Relaxed structures from a DFT study of the reaction H* → H(g) (desorption of a radical) at a surface Ga atom on otherwise clean GaAs(110)

They can include metastable forms and reference structures, such as a clean host or a free molecule. Learned potentials proposed many of the starting structures, and made any amorphous part.

A slab (As30Ga30H13, net moment 1 μB), relaxed in r2SCAN+rVV10 with the first 24 atoms held:
73
Lattice="11.9806 0 0 0 11.2954 0 0 0 22.5" pbc="T T F"
H 0 0.529 6.033
H 3.994 0.529 6.033
H 7.987 0.529 6.033
H 1.997 3.73 6
H 5.99 3.73 6
H 9.984 3.73 6
H 0 6.176 6.033
H 3.994 6.176 6.033
H 7.987 6.176 6.033
H 1.997 9.378 6
H 5.99 9.378 6
H 9.984 9.378 6
As 0 1.412 7.282
As 3.994 1.412 7.282
As 7.987 1.412 7.282
Ga 1.997 2.824 7.282
Ga 5.99 2.824 7.282
Ga 9.984 2.824 7.282
As 0 7.06 7.282
As 3.994 7.06 7.282
As 7.987 7.06 7.282
Ga 1.997 8.472 7.282
Ga 5.99 8.472 7.282
Ga 9.984 8.472 7.282
Ga 0.004 5.575 9.242
Ga 3.996 5.572 9.242
Ga 7.978 5.575 9.245
Ga 0.001 11.221 9.244
Ga 3.995 11.225 9.244
Ga 7.988 11.214 9.229
As 1.997 4.161 9.294
As 5.989 4.155 9.3
As 9.983 4.168 9.287
As 2 9.81 9.29
As 5.989 9.806 9.294
As 9.985 9.805 9.294
As 7.984 1.332 11.229
Ga 9.989 2.74 11.25
As 0.003 1.319 11.268
As 3.992 1.318 11.266
Ga 2.001 2.744 11.269
Ga 5.979 2.741 11.285
As 0.006 6.973 11.261
As 3.992 6.959 11.268
As 7.981 6.957 11.277
Ga 2.001 8.397 11.264
Ga 5.984 8.385 11.267
Ga 9.979 8.381 11.265
As 9.992 4.206 13.224
As 5.993 4.109 13.288
As 2.007 4.166 13.273
Ga 0.024 5.606 13.322
Ga 4.022 5.579 13.331
Ga 7.945 5.578 13.346
As 2.012 9.836 13.254
As 5.966 9.824 13.262
As 9.978 9.824 13.259
Ga 0.001 11.235 13.325
Ga 7.967 11.22 13.256
Ga 3.996 0.001 13.358
Ga 10.105 2.399 14.806
Ga 2.001 7.994 14.808
Ga 5.987 7.983 14.824
Ga 9.976 7.977 14.813
Ga 2.011 2.334 14.856
As 7.915 1.468 15.143
Ga 5.769 2.789 15.369
As 0.015 1.13 15.505
As 3.977 1.142 15.512
As 0.003 6.807 15.478
As 3.989 6.796 15.483
As 7.984 6.795 15.496
H 5.925 3.715 16.604

A slab (As30Ga30H12), relaxed in r2SCAN+rVV10 with the first 24 atoms held:
72
Lattice="11.9806 0 0 0 11.2954 0 0 0 22.5" pbc="T T F"
H 0 0.529 6.033
H 3.994 0.529 6.033
H 7.987 0.529 6.033
H 1.997 3.73 6
H 5.99 3.73 6
H 9.984 3.73 6
H 0 6.176 6.033
H 3.994 6.176 6.033
H 7.987 6.176 6.033
H 1.997 9.378 6
H 5.99 9.378 6
H 9.984 9.378 6
As 0 1.412 7.282
As 3.994 1.412 7.282
As 7.987 1.412 7.282
Ga 1.997 2.824 7.282
Ga 5.99 2.824 7.282
Ga 9.984 2.824 7.282
As 0 7.06 7.282
As 3.994 7.06 7.282
As 7.987 7.06 7.282
Ga 1.997 8.472 7.282
Ga 5.99 8.472 7.282
Ga 9.984 8.472 7.282
Ga 0 5.574 9.242
Ga 3.994 5.573 9.242
Ga 7.987 5.574 9.242
Ga 0 11.221 9.242
Ga 3.994 11.221 9.242
Ga 7.987 11.221 9.242
As 1.997 4.161 9.292
As 5.99 4.161 9.292
As 9.984 4.161 9.292
As 1.997 9.809 9.292
As 5.99 9.809 9.292
As 9.984 9.809 9.292
As 0 1.316 11.267
As 3.994 1.316 11.267
As 7.987 1.316 11.267
Ga 1.997 2.738 11.26
Ga 5.99 2.738 11.26
Ga 9.984 2.738 11.26
As 0 6.964 11.267
As 3.994 6.964 11.267
As 7.987 6.964 11.267
Ga 1.997 8.386 11.26
Ga 5.99 8.386 11.26
Ga 9.984 8.386 11.26
As 1.997 4.172 13.254
As 5.99 4.172 13.254
As 9.984 4.172 13.254
Ga 0 5.593 13.331
Ga 3.994 5.593 13.331
Ga 7.987 5.593 13.332
As 1.997 9.82 13.254
As 5.991 9.82 13.254
As 9.984 9.82 13.254
Ga 0 11.241 13.331
Ga 3.994 11.241 13.332
Ga 7.987 11.241 13.332
Ga 1.997 2.34 14.822
Ga 5.99 2.34 14.822
Ga 9.984 2.34 14.822
Ga 1.997 7.988 14.822
Ga 5.99 7.988 14.822
Ga 9.984 7.988 14.822
As 0 1.151 15.488
As 3.993 1.151 15.488
As 7.987 1.151 15.488
As 0 6.798 15.488
As 3.994 6.799 15.488
As 7.987 6.799 15.488
